Relaxed structures from a DFT study of a free-standing (10-10) film of 6 cation layers cut from wurtzite (P63mc) ZnO; at +2% biaxial strain, bare

They can include metastable forms, forms that only their symmetry keeps from distorting, and reference structures, such as a clean host or a free molecule. Many lattices were held, and may come from another functional. Learned potentials proposed many of the starting structures, and made any amorphous part.

A bulk crystal (ZnO), relaxed in r2SCAN+rVV10 with the lattice of the film's plane held:
{"group": "Cmc2_1", "cell": {"a": 3.295, "b": 5.463, "c": 5.304}, "sites": [["O", "4a", 0, 0.3282, 0.8773], ["Zn", "4a", 0, 0.3308, 0.5027]]}

A film (12 O and 12 Zn atoms), relaxed in r2SCAN+rVV10:
24
Lattice="3.2953 0 0 0 5.304 0 0 0 28.4" pbc="T T F"
O 0.006 2.028 6.98
Zn 0.006 0.201 7.275
Zn 1.654 2.675 7.708
O 1.654 4.663 7.807
Zn 1.656 0.029 9.73
O 1.657 2 9.663
Zn 0.01 2.647 10.516
O 0.009 4.642 10.543
Zn 0.012 0.008 12.414
O 0.012 1.992 12.398
Zn 1.66 2.654 13.262
O 1.66 4.641 13.27
Zn 1.66 0 15.138
O 1.659 1.987 15.13
Zn 0.012 2.657 15.987
O 0.012 4.64 16.002
O 0.008 1.981 17.856
Zn 0.009 5.29 17.885
Zn 1.656 2.67 18.67
O 1.657 4.641 18.736
O 1.653 1.993 20.592
Zn 1.653 0.004 20.692
Zn 0.005 2.833 21.126
O 0.005 4.661 21.42

A film (12 O and 12 Zn atoms), relaxed in r2SCAN+rVV10:
24
Lattice="3.2953 0 0 0 5.304 0 0 0 28.5" pbc="T T F"
O 3.281 1.994 7.01
Zn 3.282 0.167 7.309
Zn 1.634 2.641 7.737
O 1.634 4.63 7.841
O 1.63 1.97 9.694
Zn 1.631 0 9.764
Zn 3.278 2.62 10.544
O 3.279 4.614 10.576
O 3.274 1.966 12.426
Zn 3.275 5.287 12.448
Zn 1.627 2.629 13.286
O 1.627 4.616 13.302
O 1.624 1.959 15.154
Zn 1.624 5.275 15.174
Zn 3.271 2.633 16
O 3.272 4.613 16.034
O 3.268 1.949 17.876
Zn 3.269 5.263 17.928
Zn 1.621 2.656 18.643
O 1.621 4.628 18.75
O 1.616 2.492 20.662
Zn 1.616 4.493 20.819
Zn 3.264 1.647 21.11
O 3.264 5.142 21.49

A film (12 O and 12 Zn atoms), relaxed in r2SCAN+rVV10:
24
Lattice="3.2953 0 0 0 5.304 0 0 0 28.5" pbc="T T F"
O 3.293 2.523 6.983
Zn 3.293 4.332 7.362
Zn 1.645 1.875 7.653
O 1.645 5.178 7.808
O 1.643 2.006 9.724
Zn 1.644 0.034 9.828
Zn 3.291 2.64 10.55
O 3.291 4.63 10.596
O 3.29 1.983 12.443
Zn 3.29 0.001 12.475
Zn 1.642 2.643 13.304
O 1.642 4.632 13.323
O 1.642 1.978 15.176
Zn 1.642 5.293 15.196
Zn 3.289 2.65 16.025
O 3.289 4.63 16.057
O 3.291 1.968 17.902
Zn 3.291 5.281 17.951
Zn 1.643 2.674 18.671
O 1.643 4.646 18.776
O 1.646 2.509 20.69
Zn 1.646 4.509 20.848
Zn 3.293 1.662 21.135
O 3.293 5.158 21.517
